Relaxed surfaces of LaCuZn (Pnma)

Miller indices refer to the conventional cell with roughly a = 7.5 Å, b = 4.5 Å, c = 7.6 Å. A slab's termination, or an adsorbate's site, needn't be the most stable one. Unless it was free, the lattice is the bulk crystal's, which may come from another functional.

A (101) slab (8 Cu, 8 La and 8 Zn atoms), relaxed in RPBE:
24
Lattice="4.6185 0 0 0 10.7462 0 0 0 24.2587" pbc="T T F"
La 3.464 1.788 7.937
La 1.155 7.265 7.99
Zn 3.464 5.103 8.124
Cu 1.155 10.473 8.301
Cu 1.155 4.106 8.804
Zn 3.464 9.483 8.793
Zn 1.155 1.722 10.011
Cu 3.464 7.11 9.984
Zn 1.155 6.136 10.887
Cu 3.464 0.818 10.965
La 3.464 3.92 10.981
La 1.155 9.43 11.103
La 3.464 6.912 13.155
La 1.155 1.675 13.278
Cu 1.155 4.778 13.294
Zn 3.464 10.206 13.372
Zn 3.464 3.873 14.248
Cu 1.155 9.231 14.275
Cu 3.464 1.489 15.454
Zn 1.155 6.858 15.465
Cu 3.464 5.869 15.958
Zn 1.155 0.492 16.135
La 1.155 3.807 16.322
La 3.464 9.077 16.269

A (101) slab with N added as an adsorbate (16 Cu, 16 La, 1 N and 16 Zn atoms), relaxed in RPBE with the first 24 atoms held:
49
Lattice="9.237 0 0 0 10.7462 0 0 0 24.2587" pbc="T T F"
La 3.464 1.788 6.687
La 8.082 1.788 6.687
La 1.155 7.265 6.74
La 5.773 7.265 6.74
Zn 3.464 5.103 6.874
Zn 8.082 5.103 6.874
Cu 1.155 10.473 7.051
Cu 5.773 10.473 7.051
Zn 3.464 9.483 7.543
Zn 8.082 9.483 7.543
Cu 1.155 4.106 7.554
Cu 5.773 4.106 7.554
Cu 3.464 7.11 8.734
Cu 8.082 7.11 8.734
Zn 1.155 1.722 8.761
Zn 5.773 1.722 8.761
Zn 1.155 6.136 9.637
Zn 5.773 6.136 9.637
Cu 3.464 0.818 9.715
Cu 8.082 0.818 9.715
La 3.464 3.92 9.731
La 8.082 3.92 9.731
La 1.155 9.43 9.853
La 5.773 9.43 9.853
La 8.082 6.907 11.846
La 3.464 6.943 11.89
La 1.137 1.733 12.036
La 5.791 1.733 12.036
Cu 1.162 4.814 12.086
Cu 5.766 4.814 12.086
Zn 3.464 10.233 12.093
Zn 8.082 10.219 12.104
Zn 3.464 3.872 12.966
Cu 1.146 9.223 12.977
Cu 5.782 9.223 12.977
Zn 8.082 3.869 13.083
Cu 3.464 1.397 14.094
Zn 1.171 6.827 14.148
Zn 5.757 6.827 14.148
Cu 8.082 1.446 14.169
Cu 8.082 5.874 14.699
Zn 1.14 0.439 14.824
Zn 5.788 0.439 14.824
Cu 3.464 6.001 14.82
La 3.464 9.018 14.989
La 8.082 8.993 14.972
La 1.405 3.786 15.407
La 5.523 3.786 15.407
N 3.464 4.339 15.867

A (101) slab with N added as an adsorbate (16 Cu, 16 La, 1 N and 16 Zn atoms), relaxed in RPBE with the first 24 atoms held:
49
Lattice="9.237 0 0 0 10.7462 0 0 0 24.2587" pbc="T T F"
La 3.464 1.788 6.687
La 8.082 1.788 6.687
La 1.155 7.265 6.74
La 5.773 7.265 6.74
Zn 3.464 5.103 6.874
Zn 8.082 5.103 6.874
Cu 1.155 10.473 7.051
Cu 5.773 10.473 7.051
Zn 3.464 9.483 7.543
Zn 8.082 9.483 7.543
Cu 1.155 4.106 7.554
Cu 5.773 4.106 7.554
Cu 3.464 7.11 8.734
Cu 8.082 7.11 8.734
Zn 1.155 1.722 8.761
Zn 5.773 1.722 8.761
Zn 1.155 6.136 9.637
Zn 5.773 6.136 9.637
Cu 3.464 0.818 9.715
Cu 8.082 0.818 9.715
La 3.464 3.92 9.731
La 8.082 3.92 9.731
La 1.155 9.43 9.853
La 5.773 9.43 9.853
La 3.489 6.929 11.895
La 8.057 6.929 11.895
La 5.773 1.687 11.968
Cu 1.155 4.777 12.014
Cu 5.773 4.768 12.035
La 1.155 1.652 12.061
Zn 3.48 10.2 12.212
Zn 8.066 10.2 12.212
Cu 1.155 9.152 12.881
Zn 3.466 3.862 12.965
Zn 8.08 3.862 12.965
Cu 5.773 9.182 13.025
Zn 1.155 6.778 14.054
Cu 3.466 1.5 14.182
Cu 8.08 1.5 14.182
Zn 5.773 6.866 14.228
Cu 3.478 5.834 14.666
Cu 8.068 5.834 14.666
Zn 5.773 0.408 14.785
Zn 1.155 0.663 15.013
La 5.773 3.748 15.041
La 1.155 3.825 15.06
La 3.21 9.06 15.311
La 8.336 9.06 15.311
N 1.155 9.606 15.855

A (101) slab (16 Cu, 16 La and 16 Zn atoms), relaxed in RPBE with the first 24 atoms held:
48
Lattice="9.237 0 0 0 10.7462 0 0 0 24.2587" pbc="T T F"
La 3.464 1.788 6.687
La 8.082 1.788 6.687
La 1.155 7.265 6.74
La 5.773 7.265 6.74
Zn 3.464 5.103 6.874
Zn 8.082 5.103 6.874
Cu 1.155 10.473 7.051
Cu 5.773 10.473 7.051
Zn 3.464 9.483 7.543
Zn 8.082 9.483 7.543
Cu 1.155 4.106 7.554
Cu 5.773 4.106 7.554
Cu 3.464 7.11 8.734
Cu 8.082 7.11 8.734
Zn 1.155 1.722 8.761
Zn 5.773 1.722 8.761
Zn 1.155 6.136 9.637
Zn 5.773 6.136 9.637
Cu 3.464 0.818 9.715
Cu 8.082 0.818 9.715
La 3.464 3.92 9.731
La 8.082 3.92 9.731
La 1.155 9.43 9.853
La 5.773 9.43 9.853
La 3.463 6.902 11.894
La 8.083 6.902 11.894
La 1.155 1.663 12.021
La 5.773 1.668 12.024
Cu 1.155 4.763 12.031
Cu 5.773 4.767 12.04
Zn 3.466 10.196 12.12
Zn 8.08 10.196 12.12
Zn 3.466 3.865 12.991
Zn 8.08 3.865 12.991
Cu 1.155 9.22 13.018
Cu 5.773 9.209 13.017
Cu 3.465 1.473 14.183
Cu 8.081 1.473 14.183
Zn 1.155 6.847 14.203
Zn 5.773 6.843 14.21
Cu 3.464 5.851 14.699
Cu 8.082 5.851 14.699
Zn 1.155 0.474 14.862
Zn 5.773 0.468 14.868
La 3.461 9.061 15.016
La 8.085 9.061 15.016
La 1.155 3.798 15.056
La 5.773 3.789 15.064
